Relaxed structures from a DFT study of Cu substituting for Si at the (110) twin boundary in MnP-type NiSi

They can include metastable forms and reference structures, such as a clean host or a free molecule. Learned potentials proposed many of the starting structures, and made any amorphous part.

A slab (1 Cu, 72 Ni and 71 Si atoms), relaxed in r2SCAN with the first 24 atoms held:
144
Lattice="5.5689 6.1081 0 -5.5689 6.1081 0 0 0 37.12" pbc="T T F"
Si -1.821 2.359 17.306
Si -1.821 8.467 17.306
Ni 0.339 1.717 17.931
Ni -2.386 4.613 17.909
Ni 3.183 4.613 17.909
Ni 0.339 7.825 17.931
Si 1.032 3.9 18.268
Si 1.032 10.008 18.268
Si -3.737 6.305 18.835
Si 1.832 6.305 18.835
Ni -0.304 5.476 19.248
Ni -3.089 8.527 19.225
Ni 2.48 8.527 19.225
Ni -0.304 11.584 19.248
Si -0.96 3.261 19.644
Si -0.96 9.369 19.644
Si -1.754 6.962 20.218
Si 3.815 6.962 20.218
Ni -2.452 4.786 20.535
Ni 3.117 4.786 20.535
Ni 0.395 1.574 20.56
Ni 0.395 7.682 20.56
Si -4.607 5.432 21.175
Si 0.962 5.431 21.175
Si -1.679 5.716 6.492
Si 3.891 5.715 6.49
Ni 0.267 0.666 6.888
Ni -2.466 3.628 6.942
Ni 3.103 3.628 6.942
Ni 0.267 6.774 6.888
Si 0.972 2.784 7.088
Si 0.972 8.892 7.088
Si -3.855 5.219 7.542
Si 1.715 5.219 7.542
Ni -3.097 7.356 8.02
Ni 2.472 7.356 8.02
Ni -0.347 4.449 8.071
Ni -0.347 10.557 8.071
Si -0.966 6.74 8.692
Si 4.602 6.74 8.691
Si -1.859 2.969 8.977
Si -1.86 9.077 8.978
Ni 0.361 2.3 9.463
Ni -2.452 5.244 9.475
Ni 3.117 5.244 9.476
Ni 0.361 8.409 9.463
Si 0.935 4.536 9.973
Si 0.935 10.644 9.973
Si -3.681 6.993 10.336
Si 1.888 6.993 10.335
Ni 2.45 3.13 10.918
Ni -0.332 6.241 10.873
Ni 5.237 6.241 10.872
Ni 2.45 9.238 10.917
Si -0.926 2.395 11.378
Si -0.926 8.503 11.378
Si -1.857 4.844 11.763
Si 3.712 4.844 11.763
Ni 0.348 4.104 12.251
Ni -2.438 7.095 12.316
Ni 3.131 7.095 12.316
Ni 0.348 10.212 12.251
Si -4.626 6.37 12.77
Si 0.942 6.37 12.77
Si 1.856 2.697 13.176
Si 1.857 8.805 13.176
Ni -0.329 1.974 13.663
Ni -3.115 4.958 13.697
Ni 2.454 4.958 13.698
Ni -0.329 8.082 13.665
Si -0.923 4.232 14.151
Si -0.923 10.34 14.15
Si -1.835 6.657 14.597
Si 3.734 6.657 14.596
Ni -5.215 5.936 15.036
Ni 0.354 5.936 15.036
Ni -2.43 2.811 15.074
Ni -2.431 8.919 15.074
Si 0.941 2.056 15.608
Si 0.942 8.165 15.608
Si -3.677 4.532 15.966
Si 1.892 4.533 15.966
Ni -0.319 3.791 16.38
Ni -0.319 9.899 16.379
Ni -3.122 6.759 16.514
Ni 2.447 6.76 16.512
Si -0.886 6.076 16.999
Si 4.683 6.076 16.999
Si 1.9 3.033 21.479
Si 1.895 9.146 21.466
Ni -0.349 9.832 21.949
Ni -0.332 3.716 21.976
Ni -3.103 6.859 22.119
Ni 2.46 6.868 22.096
Si -0.896 1.492 22.506
Si -0.897 7.609 22.515
Si -1.828 5.128 22.859
Si 3.715 5.127 22.863
Ni -2.434 2.899 23.432
Ni -5.21 5.889 23.391
Ni 0.348 5.887 23.403
Ni -2.437 9.013 23.444
Si 0.944 9.725 23.85
Si 0.961 3.638 23.895
Si 1.834 7.315 24.321
Si -3.692 7.309 24.369
Ni -0.317 1.947 24.755
Ni -3.109 5.053 24.763
Ni 2.443 5.065 24.817
Ni -0.351 8.042 24.773
Si 4.605 5.791 25.25
Si -0.895 5.8 25.359
Si -1.805 3.378 25.679
Si -1.901 9.427 25.736
Ni 0.298 10.163 26.074
Ni 0.392 4.094 26.205
Ni 3.131 7.227 26.178
Ni -2.422 7.174 26.308
Si 0.936 1.856 26.716
Si 0.941 7.949 26.706
Si -3.846 5.503 26.952
Si 1.944 5.476 27.179
Ni 5.163 6.197 27.476
Ni 2.458 9.39 27.527
Ni -0.225 6.228 27.62
Ni 2.498 3.226 27.69
Si -0.948 4.033 28.094
Si -0.862 10.043 28.08
Si 3.693 7.625 28.44
Si -1.672 7.648 28.628
Ni -2.567 5.557 28.691
Ni 0.208 2.213 28.867
Ni 0.484 8.354 28.964
Ni 3.22 5.386 29.079
Si -4.69 6.165 29.428
Si 1.232 6.268 29.646
Si 1.971 10.006 29.83
Ni -0.721 5.318 30.032
Ni -3.309 7.757 30.039
Ni -0.162 10.506 30.173
Cu 1.262 3.941 30.253
Ni 2.629 7.962 30.297
Si -2.082 9.512 30.386
Si -1.037 3.174 30.567

A slab (1 Cu, 72 Ni and 71 Si atoms), relaxed in r2SCAN with the first 24 atoms held:
144
Lattice="5.5689 6.1081 0 -5.5689 6.1081 0 0 0 37.12" pbc="T T F"
Si -1.821 2.359 17.306
Si -1.821 8.467 17.306
Ni 0.339 1.717 17.931
Ni -2.386 4.613 17.909
Ni 3.183 4.613 17.909
Ni 0.339 7.825 17.931
Si 1.032 3.9 18.268
Si 1.032 10.008 18.268
Si -3.737 6.305 18.835
Si 1.832 6.305 18.835
Ni -0.304 5.476 19.248
Ni -3.089 8.527 19.225
Ni 2.48 8.527 19.225
Ni -0.304 11.584 19.248
Si -0.96 3.261 19.644
Si -0.96 9.369 19.644
Si -1.754 6.962 20.218
Si 3.815 6.962 20.218
Ni -2.452 4.786 20.535
Ni 3.117 4.786 20.535
Ni 0.395 1.574 20.56
Ni 0.395 7.682 20.56
Si -4.607 5.432 21.175
Si 0.962 5.431 21.175
Si -1.678 5.716 6.491
Si 3.891 5.716 6.492
Ni 0.267 0.666 6.888
Ni -2.466 3.628 6.943
Ni 3.103 3.628 6.942
Ni 0.267 6.775 6.888
Si 0.972 2.784 7.089
Si 0.973 8.892 7.088
Si -3.854 5.219 7.542
Si 1.714 5.219 7.542
Ni -3.097 7.356 8.02
Ni 2.472 7.356 8.02
Ni -0.347 4.449 8.071
Ni -0.347 10.557 8.071
Si -0.966 6.74 8.692
Si 4.603 6.74 8.692
Si -1.859 2.969 8.978
Si -1.859 9.077 8.978
Ni 0.361 2.301 9.464
Ni -2.452 5.244 9.476
Ni 3.117 5.245 9.475
Ni 0.361 8.409 9.463
Si 0.935 4.536 9.973
Si 0.935 10.644 9.973
Si -3.68 6.994 10.336
Si 1.889 6.994 10.336
Ni 2.45 3.13 10.918
Ni -0.332 6.242 10.872
Ni 5.237 6.242 10.873
Ni 2.45 9.238 10.918
Si -0.926 2.395 11.379
Si -0.926 8.503 11.378
Si -1.857 4.844 11.763
Si 3.712 4.844 11.763
Ni 0.348 4.104 12.251
Ni -2.437 7.095 12.316
Ni 3.131 7.095 12.316
Ni 0.348 10.213 12.251
Si -4.626 6.37 12.77
Si 0.943 6.37 12.77
Si 1.856 2.697 13.176
Si 1.856 8.806 13.176
Ni -0.329 1.975 13.664
Ni -3.115 4.958 13.698
Ni 2.454 4.958 13.697
Ni -0.329 8.082 13.664
Si -0.923 4.233 14.151
Si -0.923 10.34 14.151
Si -1.835 6.657 14.596
Si 3.734 6.657 14.597
Ni -5.215 5.937 15.037
Ni 0.354 5.936 15.036
Ni -2.43 2.811 15.074
Ni -2.43 8.919 15.074
Si 0.942 2.056 15.608
Si 0.942 8.164 15.608
Si -3.677 4.533 15.966
Si 1.892 4.533 15.966
Ni -0.319 3.791 16.379
Ni -0.319 9.899 16.38
Ni -3.121 6.76 16.513
Ni 2.447 6.759 16.513
Si -0.886 6.076 16.999
Si 4.683 6.076 17
Si 1.894 3.037 21.466
Si 1.901 9.141 21.473
Ni -0.346 3.723 21.953
Ni -0.335 9.827 21.96
Ni -3.107 6.863 22.104
Ni 2.467 6.858 22.12
Si -0.892 1.499 22.517
Si -0.893 7.598 22.502
Si -1.842 5.131 22.865
Si 3.737 5.125 22.857
Ni -2.434 2.906 23.44
Ni -5.217 5.885 23.412
Ni 0.356 5.885 23.402
Ni -2.436 9.007 23.424
Si 0.946 3.621 23.859
Si 0.964 9.737 23.868
Si -3.72 7.317 24.333
Si 1.875 7.308 24.36
Ni -0.323 8.048 24.745
Ni -0.344 1.937 24.778
Ni -3.114 5.063 24.8
Ni 2.455 5.058 24.77
Si -0.948 5.795 25.291
Si 4.648 5.806 25.341
Si -1.894 3.322 25.727
Si -1.829 9.467 25.663
Ni 0.312 4.063 26.104
Ni 0.383 10.215 26.127
Ni -2.433 7.212 26.211
Ni 3.134 7.175 26.306
Si 0.949 1.834 26.706
Si 0.92 7.943 26.689
Si 1.763 5.482 27.01
Si -3.66 5.486 27.142
Ni -0.385 6.195 27.55
Ni 2.466 3.275 27.551
Ni 5.301 6.231 27.61
Ni 2.45 9.345 27.661
Si -0.957 10.088 27.998
Si -0.933 3.985 28.058
Si -1.856 7.614 28.543
Si 3.866 7.693 28.61
Ni 3.115 5.557 28.733
Ni 0.282 8.363 28.81
Ni 0.429 2.361 28.884
Ni -2.463 5.333 29.098
Si 1.026 6.219 29.434
Si -4.495 6.316 29.534
Si 2.049 3.899 29.922
Si 1.4 9.95 29.986
Ni -0.528 11.045 29.996
Ni -0.132 4.513 30.095
Ni 2.282 7.885 30.11
Ni -3.148 7.849 30.258
Si -1.843 3.328 30.587
Cu -1.127 8.907 30.677

A slab (1 Cu, 72 Ni and 71 Si atoms), relaxed in r2SCAN with the first 24 atoms held:
144
Lattice="5.5689 6.1081 0 -5.5689 6.1081 0 0 0 37.12" pbc="T T F"
Si -1.821 2.359 17.306
Si -1.821 8.467 17.306
Ni 0.339 1.717 17.931
Ni -2.386 4.613 17.909
Ni 3.183 4.613 17.909
Ni 0.339 7.825 17.931
Si 1.032 3.9 18.268
Si 1.032 10.008 18.268
Si -3.737 6.305 18.835
Si 1.832 6.305 18.835
Ni -0.304 5.476 19.248
Ni -3.089 8.527 19.225
Ni 2.48 8.527 19.225
Ni -0.304 11.584 19.248
Si -0.96 3.261 19.644
Si -0.96 9.369 19.644
Si -1.754 6.962 20.218
Si 3.815 6.962 20.218
Ni -2.452 4.786 20.535
Ni 3.117 4.786 20.535
Ni 0.395 1.574 20.56
Ni 0.395 7.682 20.56
Si -4.607 5.432 21.175
Si 0.962 5.431 21.175
Si -1.703 5.747 6.587
Ni 0.351 0.819 6.947
Ni 0.296 6.773 6.894
Ni 3.197 3.623 6.982
Ni -2.519 3.662 6.981
Si 1.116 2.888 7.127
Si 0.867 8.952 7.132
Si -3.911 5.256 7.545
Si 1.866 5.299 7.503
Ni -0.292 4.471 8.044
Ni -3.037 7.365 8.06
Ni 2.376 7.48 8.156
Ni -0.364 10.648 8.191
Si 4.503 6.737 8.558
Si -0.905 6.775 8.72
Si -1.816 3.005 8.974
Si -1.853 9.125 9.036
Ni 0.36 2.302 9.418
Ni -2.43 5.262 9.465
Ni 3.095 5.286 9.529
Ni 0.347 8.47 9.55
Si 0.933 4.554 9.956
Si 0.982 10.676 9.995
Si -3.676 7.016 10.333
Si 1.853 7.005 10.382
Ni 5.237 6.25 10.814
Ni 2.434 3.154 10.943
Ni -0.335 6.256 10.896
Ni 2.473 9.246 10.916
Si -0.901 2.386 11.358
Si -0.956 8.513 11.418
Si -1.848 4.848 11.758
Si 3.725 4.86 11.776
Ni 0.346 4.106 12.245
Ni 0.355 10.211 12.247
Ni -2.45 7.096 12.329
Ni 3.143 7.101 12.307
Si -4.644 6.365 12.747
Si 0.944 6.373 12.787
Si 1.846 2.699 13.184
Si 1.864 8.802 13.177
Ni -0.33 1.973 13.659
Ni -3.118 4.956 13.685
Ni 2.454 4.959 13.703
Ni -0.329 8.085 13.683
Si -0.923 4.233 14.146
Si -0.924 10.341 14.149
Si -1.839 6.651 14.601
Si 3.733 6.661 14.591
Ni -5.216 5.935 15.031
Ni 0.351 5.936 15.045
Ni -2.428 2.814 15.078
Ni -2.432 8.917 15.077
Si 0.938 2.055 15.605
Si 0.948 8.164 15.615
Si -3.677 4.536 15.962
Si 1.891 4.53 15.967
Ni -0.319 3.792 16.381
Ni -0.317 9.899 16.376
Ni -3.126 6.76 16.517
Ni 2.451 6.756 16.514
Si -0.89 6.078 17.002
Si 4.686 6.075 16.997
Si 1.9 3.034 21.469
Si 1.894 9.145 21.462
Ni -0.338 3.723 21.961
Ni -0.346 9.834 21.951
Ni -3.104 6.86 22.117
Ni 2.462 6.86 22.108
Si -0.89 1.492 22.503
Si -0.891 7.605 22.509
Si -1.836 5.129 22.863
Si 3.728 5.13 22.866
Ni -2.435 2.902 23.42
Ni -5.212 5.885 23.408
Ni 0.349 5.879 23.412
Ni -2.434 9.012 23.436
Si 0.961 3.63 23.869
Si 0.95 9.734 23.856
Si 1.838 7.32 24.326
Si -3.705 7.313 24.354
Ni -0.322 1.936 24.748
Ni -3.11 5.059 24.785
Ni 2.455 5.064 24.802
Ni -0.342 8.045 24.761
Si -0.917 5.81 25.348
Si 4.632 5.796 25.307
Si -1.833 3.352 25.656
Si -1.869 9.446 25.703
Ni 0.367 4.094 26.131
Ni 0.334 10.184 26.106
Ni 3.128 7.206 26.196
Ni -2.431 7.197 26.265
Si 0.91 1.835 26.723
Si 0.907 7.921 26.71
Si -3.762 5.503 27.043
Si 1.881 5.494 27.129
Ni 2.43 9.375 27.534
Ni 2.45 3.246 27.635
Ni 5.231 6.199 27.589
Ni -0.284 6.201 27.655
Si -0.982 3.975 27.999
Si -0.936 10.078 28.026
Si 3.704 7.651 28.431
Si -1.751 7.672 28.557
Ni -2.435 5.507 28.829
Ni 0.271 2.316 28.899
Ni 0.38 8.45 28.917
Ni 3.161 5.395 29.022
Si -4.48 6.232 29.506
Si 1.06 6.29 29.59
Si 1.633 3.89 29.878
Si 1.921 9.974 29.858
Ni -0.394 4.713 30.017
Ni -3.232 7.913 30.15
Ni -0.183 10.655 30.066
Ni 2.44 7.853 30.212
Cu 4.637 6.804 30.562
Si -1.649 9.274 30.705
Si -1.398 2.977 30.829

A slab (1 Cu, 72 Ni and 71 Si atoms), relaxed in r2SCAN with the first 24 atoms held:
144
Lattice="5.5689 6.1081 0 -5.5689 6.1081 0 0 0 37.12" pbc="T T F"
Si -1.821 2.359 17.306
Si -1.821 8.467 17.306
Ni 0.339 1.717 17.931
Ni -2.386 4.613 17.909
Ni 3.183 4.613 17.909
Ni 0.339 7.825 17.931
Si 1.032 3.9 18.268
Si 1.032 10.008 18.268
Si -3.737 6.305 18.835
Si 1.832 6.305 18.835
Ni -0.304 5.476 19.248
Ni -3.089 8.527 19.225
Ni 2.48 8.527 19.225
Ni -0.304 11.584 19.248
Si -0.96 3.261 19.644
Si -0.96 9.369 19.644
Si -1.754 6.962 20.218
Si 3.815 6.962 20.218
Ni -2.452 4.786 20.535
Ni 3.117 4.786 20.535
Ni 0.395 1.574 20.56
Ni 0.395 7.682 20.56
Si -4.607 5.432 21.175
Si 0.962 5.431 21.175
Si -1.679 5.716 6.491
Si 3.891 5.715 6.491
Ni 0.267 0.666 6.888
Ni -2.466 3.628 6.942
Ni 3.103 3.628 6.942
Ni 0.267 6.774 6.888
Si 0.972 2.783 7.088
Si 0.972 8.891 7.088
Si -3.855 5.219 7.542
Si 1.714 5.219 7.542
Ni -3.097 7.356 8.02
Ni 2.472 7.356 8.02
Ni -0.347 4.448 8.071
Ni -0.347 10.557 8.071
Si -0.966 6.74 8.692
Si 4.602 6.74 8.691
Si -1.859 2.969 8.977
Si -1.86 9.077 8.978
Ni 0.361 2.3 9.463
Ni -2.452 5.244 9.475
Ni 3.117 5.244 9.475
Ni 0.361 8.409 9.463
Si 0.935 4.536 9.973
Si 0.935 10.644 9.973
Si -3.681 6.993 10.335
Si 1.888 6.993 10.335
Ni 2.45 3.129 10.918
Ni -0.332 6.241 10.872
Ni 5.237 6.241 10.872
Ni 2.45 9.238 10.917
Si -0.926 2.394 11.378
Si -0.926 8.502 11.378
Si -1.857 4.844 11.762
Si 3.712 4.844 11.763
Ni 0.348 4.104 12.251
Ni -2.438 7.095 12.316
Ni 3.131 7.095 12.316
Ni 0.348 10.212 12.251
Si -4.627 6.37 12.77
Si 0.942 6.37 12.77
Si 1.856 2.697 13.176
Si 1.856 8.805 13.176
Ni -0.329 1.974 13.664
Ni -3.115 4.958 13.697
Ni 2.454 4.958 13.698
Ni -0.329 8.082 13.664
Si -0.923 4.232 14.151
Si -0.924 10.34 14.151
Si -1.835 6.657 14.597
Si 3.734 6.657 14.596
Ni -5.215 5.936 15.036
Ni 0.354 5.936 15.036
Ni -2.43 2.811 15.073
Ni -2.431 8.919 15.074
Si 0.942 2.056 15.608
Si 0.942 8.164 15.608
Si -3.677 4.532 15.966
Si 1.891 4.533 15.966
Ni -0.319 3.791 16.38
Ni -0.319 9.899 16.379
Ni -3.122 6.759 16.513
Ni 2.447 6.76 16.512
Si -0.886 6.076 16.999
Si 4.683 6.076 16.999
Si 1.902 3.031 21.479
Si 1.893 9.146 21.467
Ni -0.346 9.829 21.949
Ni -0.335 3.716 21.968
Ni -3.104 6.861 22.124
Ni 2.462 6.865 22.093
Si -0.891 1.495 22.512
Si -0.899 7.608 22.517
Si -1.836 5.125 22.854
Si 3.725 5.129 22.858
Ni -2.437 2.898 23.429
Ni -5.204 5.894 23.394
Ni 0.343 5.881 23.401
Ni -2.432 9.014 23.447
Si 0.967 3.627 23.877
Si 0.941 9.728 23.856
Si 1.824 7.316 24.302
Si -3.698 7.321 24.387
Ni -0.31 1.946 24.775
Ni -3.117 5.065 24.767
Ni 2.453 5.064 24.799
Ni -0.354 8.044 24.783
Si -0.931 5.809 25.328
Si 4.623 5.781 25.25
Si -1.83 3.368 25.669
Si -1.901 9.438 25.748
Ni 0.396 4.098 26.142
Ni 3.138 7.215 26.13
Ni 0.317 10.169 26.084
Ni -2.441 7.193 26.321
Si 0.95 7.94 26.707
Si 0.902 1.876 26.818
Si -3.812 5.504 26.997
Si 1.925 5.472 27.163
Ni -0.261 6.216 27.507
Ni 5.189 6.187 27.494
Ni 2.444 9.376 27.54
Ni 2.512 3.21 27.716
Si -0.914 4.032 27.997
Si -0.811 9.983 28.087
Si 3.585 7.525 28.339
Si -1.644 7.614 28.678
Ni -2.504 5.474 28.764
Ni -0.012 2.212 29.03
Ni 3.256 5.343 29.013
Ni 0.535 8.282 29.031
Si -4.687 6.182 29.465
Si 1.538 6.411 29.893
Si 1.872 10.025 29.852
Ni -0.537 5.927 30.004
Ni -3.358 7.827 30.002
Cu 1.224 4.071 30.076
Ni -0.216 10.534 30.177
Ni 2.9 8.172 30.288
Si -2.135 9.548 30.403
Si -1.118 3.796 30.458

A slab (1 Cu, 72 Ni and 71 Si atoms), relaxed in r2SCAN with the first 24 atoms held:
144
Lattice="5.5689 6.1081 0 -5.5689 6.1081 0 0 0 37.12" pbc="T T F"
Si -1.821 2.359 17.306
Si -1.821 8.467 17.306
Ni 0.339 1.717 17.931
Ni -2.386 4.613 17.909
Ni 3.183 4.613 17.909
Ni 0.339 7.825 17.931
Si 1.032 3.9 18.268
Si 1.032 10.008 18.268
Si -3.737 6.305 18.835
Si 1.832 6.305 18.835
Ni -0.304 5.476 19.248
Ni -3.089 8.527 19.225
Ni 2.48 8.527 19.225
Ni -0.304 11.584 19.248
Si -0.96 3.261 19.644
Si -0.96 9.369 19.644
Si -1.754 6.962 20.218
Si 3.815 6.962 20.218
Ni -2.452 4.786 20.535
Ni 3.117 4.786 20.535
Ni 0.395 1.574 20.56
Ni 0.395 7.682 20.56
Si -4.607 5.432 21.175
Si 0.962 5.431 21.175
Si -1.689 5.723 6.552
Cu 3.756 5.846 6.576
Ni 0.347 0.703 6.872
Ni 3.104 3.511 6.943
Ni 0.298 6.748 6.879
Ni -2.483 3.617 6.961
Si 0.993 2.787 7.135
Si 0.916 8.905 7.109
Si 1.776 5.198 7.509
Si -3.869 5.216 7.556
Ni -0.324 4.454 8.077
Ni -3.052 7.34 8.059
Ni 2.406 7.436 8.115
Ni -0.355 10.576 8.092
Si 4.58 6.763 8.583
Si -0.921 6.761 8.701
Si -1.837 2.989 8.995
Si -1.863 9.107 9.004
Ni 0.364 2.309 9.471
Ni -2.435 5.254 9.482
Ni 3.113 5.279 9.511
Ni 0.354 8.449 9.509
Si 0.95 4.554 9.967
Si 0.949 10.666 9.969
Si -3.678 7.003 10.339
Si 1.867 7.003 10.357
Ni 5.239 6.251 10.835
Ni 2.447 3.144 10.938
Ni -0.329 6.249 10.882
Ni 2.457 9.249 10.921
Si -0.918 2.394 11.381
Si -0.941 8.508 11.399
Si -1.85 4.849 11.762
Si 3.726 4.854 11.767
Ni 0.352 10.212 12.244
Ni 0.349 4.104 12.254
Ni -2.441 7.095 12.325
Ni 3.137 7.095 12.306
Si -4.637 6.366 12.756
Si 0.942 6.373 12.777
Si 1.853 2.696 13.182
Si 1.861 8.802 13.176
Ni -0.329 1.971 13.663
Ni -3.118 4.956 13.69
Ni 2.455 4.959 13.697
Ni -0.328 8.084 13.677
Si -0.924 10.343 14.146
Si -0.925 4.231 14.15
Si -1.838 6.654 14.599
Si 3.732 6.659 14.593
Ni -5.216 5.936 15.036
Ni 0.352 5.935 15.039
Ni -2.429 2.811 15.078
Ni -2.43 8.918 15.076
Si 0.941 2.055 15.607
Si 0.946 8.162 15.613
Si -3.676 4.535 15.963
Si 1.892 4.532 15.965
Ni -0.319 3.791 16.382
Ni -0.317 9.897 16.376
Ni -3.124 6.759 16.517
Ni 2.449 6.757 16.516
Si -0.888 6.077 17
Si 4.685 6.075 16.999
Si 1.898 3.034 21.467
Si 1.897 9.142 21.467
Ni -0.342 3.723 21.957
Ni -0.342 9.832 21.956
Ni -3.105 6.86 22.112
Ni 2.464 6.86 22.112
Si -0.892 1.494 22.507
Si -0.891 7.603 22.507
Si -1.838 5.129 22.864
Si 3.731 5.129 22.864
Ni -2.436 2.901 23.431
Ni -5.216 5.882 23.407
Ni 0.353 5.883 23.407
Ni -2.436 9.009 23.431
Si 0.954 3.628 23.864
Si 0.953 9.735 23.864
Si -3.719 7.315 24.341
Si 1.85 7.315 24.341
Ni -0.333 1.935 24.758
Ni -3.113 5.061 24.791
Ni 2.456 5.062 24.791
Ni -0.333 8.043 24.758
Si -0.927 5.798 25.323
Si 4.642 5.799 25.323
Si -1.86 3.339 25.685
Si -1.86 9.448 25.685
Ni 0.35 4.076 26.117
Ni 0.35 10.184 26.116
Ni -2.436 7.199 26.231
Ni 3.133 7.199 26.231
Si 0.909 1.816 26.721
Si 0.909 7.925 26.721
Si -3.727 5.486 27.081
Si 1.842 5.487 27.081
Ni 2.439 3.238 27.599
Ni -0.316 6.191 27.611
Ni 5.253 6.191 27.611
Ni 2.44 9.346 27.6
Si -0.971 3.976 27.994
Si -0.971 10.083 27.993
Si -1.796 7.628 28.52
Si 3.774 7.627 28.521
Ni 0.311 2.349 28.91
Ni -2.43 5.446 28.912
Ni 3.139 5.445 28.91
Ni 0.311 8.457 28.911
Si -4.502 6.296 29.512
Si 1.068 6.296 29.512
Si 1.75 3.905 29.875
Si 1.75 10.013 29.875
Ni -0.297 4.686 30.009
Ni -0.298 10.794 30.007
Ni -3.199 7.905 30.16
Ni 2.37 7.906 30.16
Si -1.51 3.045 30.621
Si -1.51 9.153 30.621

A slab (72 Ni and 72 Si atoms), relaxed in r2SCAN with the first 24 atoms held:
144
Lattice="5.5689 6.1081 0 -5.5689 6.1081 0 0 0 37.12" pbc="T T F"
Si -1.821 2.359 17.306
Si -1.821 8.467 17.306
Ni 0.339 1.717 17.931
Ni -2.386 4.613 17.909
Ni 3.183 4.613 17.909
Ni 0.339 7.825 17.931
Si 1.032 3.9 18.268
Si 1.032 10.008 18.268
Si -3.737 6.305 18.835
Si 1.832 6.305 18.835
Ni -0.304 5.476 19.248
Ni -3.089 8.527 19.225
Ni 2.48 8.527 19.225
Ni -0.304 11.584 19.248
Si -0.96 3.261 19.644
Si -0.96 9.369 19.644
Si -1.754 6.962 20.218
Si 3.815 6.962 20.218
Ni -2.452 4.786 20.535
Ni 3.117 4.786 20.535
Ni 0.395 1.574 20.56
Ni 0.395 7.682 20.56
Si -4.607 5.432 21.175
Si 0.962 5.431 21.175
Si -1.702 5.744 6.585
Ni 0.352 0.817 6.946
Ni 0.297 6.77 6.891
Ni 3.2 3.622 6.98
Ni -2.518 3.658 6.978
Si 1.12 2.885 7.125
Si 0.868 8.948 7.129
Si -3.91 5.254 7.543
Si 1.867 5.297 7.5
Ni -0.291 4.468 8.041
Ni -3.035 7.362 8.058
Ni 2.376 7.477 8.154
Ni -0.363 10.645 8.19
Si 4.503 6.734 8.556
Si -0.903 6.772 8.717
Si -1.816 3.002 8.971
Si -1.852 9.122 9.034
Ni 0.361 2.299 9.415
Ni -2.428 5.259 9.463
Ni 3.095 5.282 9.527
Ni 0.348 8.467 9.548
Si 0.933 4.551 9.954
Si 0.983 10.674 9.993
Si -3.675 7.014 10.331
Si 1.854 7.002 10.38
Ni 5.238 6.248 10.812
Ni 2.435 3.151 10.941
Ni -0.335 6.254 10.893
Ni 2.474 9.244 10.914
Si -0.9 2.384 11.356
Si -0.955 8.511 11.416
Si -1.848 4.846 11.756
Si 3.725 4.858 11.774
Ni 0.347 4.104 12.243
Ni 0.356 10.209 12.246
Ni -2.45 7.094 12.327
Ni 3.144 7.099 12.305
Si -4.643 6.363 12.745
Si 0.944 6.372 12.785
Si 1.847 2.698 13.182
Si 1.865 8.8 13.176
Ni -0.329 1.972 13.659
Ni -3.117 4.955 13.684
Ni 2.454 4.958 13.702
Ni -0.328 8.083 13.681
Si -0.922 4.232 14.145
Si -0.924 10.339 14.148
Si -1.839 6.65 14.6
Si 3.733 6.661 14.59
Ni -5.216 5.935 15.029
Ni 0.352 5.936 15.044
Ni -2.428 2.813 15.078
Ni -2.432 8.916 15.076
Si 0.939 2.054 15.605
Si 0.947 8.163 15.614
Si -3.677 4.536 15.961
Si 1.891 4.529 15.967
Ni -0.319 3.791 16.38
Ni -0.317 9.898 16.376
Ni -3.125 6.759 16.516
Ni 2.451 6.756 16.513
Si -0.889 6.078 17.002
Si 4.687 6.074 16.997
Si 1.899 3.034 21.471
Si 1.892 9.147 21.463
Ni -0.339 3.722 21.953
Ni -0.346 9.834 21.954
Ni -3.106 6.862 22.117
Ni 2.463 6.861 22.103
Si -0.89 1.494 22.509
Si -0.894 7.608 22.511
Si -1.838 5.127 22.854
Si 3.726 5.129 22.868
Ni -2.435 2.904 23.419
Ni -5.214 5.884 23.41
Ni 0.351 5.884 23.406
Ni -2.437 9.011 23.443
Si 0.955 3.627 23.865
Si 0.947 9.728 23.86
Si 1.843 7.32 24.324
Si -3.71 7.311 24.355
Ni -0.323 1.93 24.767
Ni -3.111 5.056 24.784
Ni 2.455 5.057 24.804
Ni -0.342 8.039 24.773
Si -0.921 5.796 25.32
Si 4.633 5.789 25.305
Si -1.835 3.348 25.66
Si -1.871 9.443 25.718
Ni 0.364 4.084 26.123
Ni 0.332 10.182 26.117
Ni 3.126 7.19 26.196
Ni -2.429 7.187 26.258
Si 0.909 7.926 26.727
Si 0.91 1.843 26.753
Si -3.751 5.496 27.036
Si 1.87 5.486 27.122
Ni 2.427 9.382 27.537
Ni -0.287 6.185 27.615
Ni 5.237 6.202 27.598
Ni 2.442 3.246 27.664
Si -0.934 3.943 28.026
Si -0.93 10.094 28.061
Si 3.688 7.68 28.378
Si -1.728 7.656 28.506
Ni -2.398 5.473 28.831
Ni 0.225 2.218 29.028
Ni 3.157 5.431 29.03
Ni 0.373 8.478 28.985
Si -4.42 6.208 29.46
Si 0.977 6.246 29.594
Si 1.694 3.841 29.905
Si 1.985 9.904 29.869
Ni -0.365 4.587 30.089
Ni -3.161 7.882 30.123
Ni 2.469 7.724 30.196
Ni -0.199 10.725 30.158
Si 4.517 6.657 30.607
Si -1.425 9.031 30.677
Si -1.373 2.868 31.018
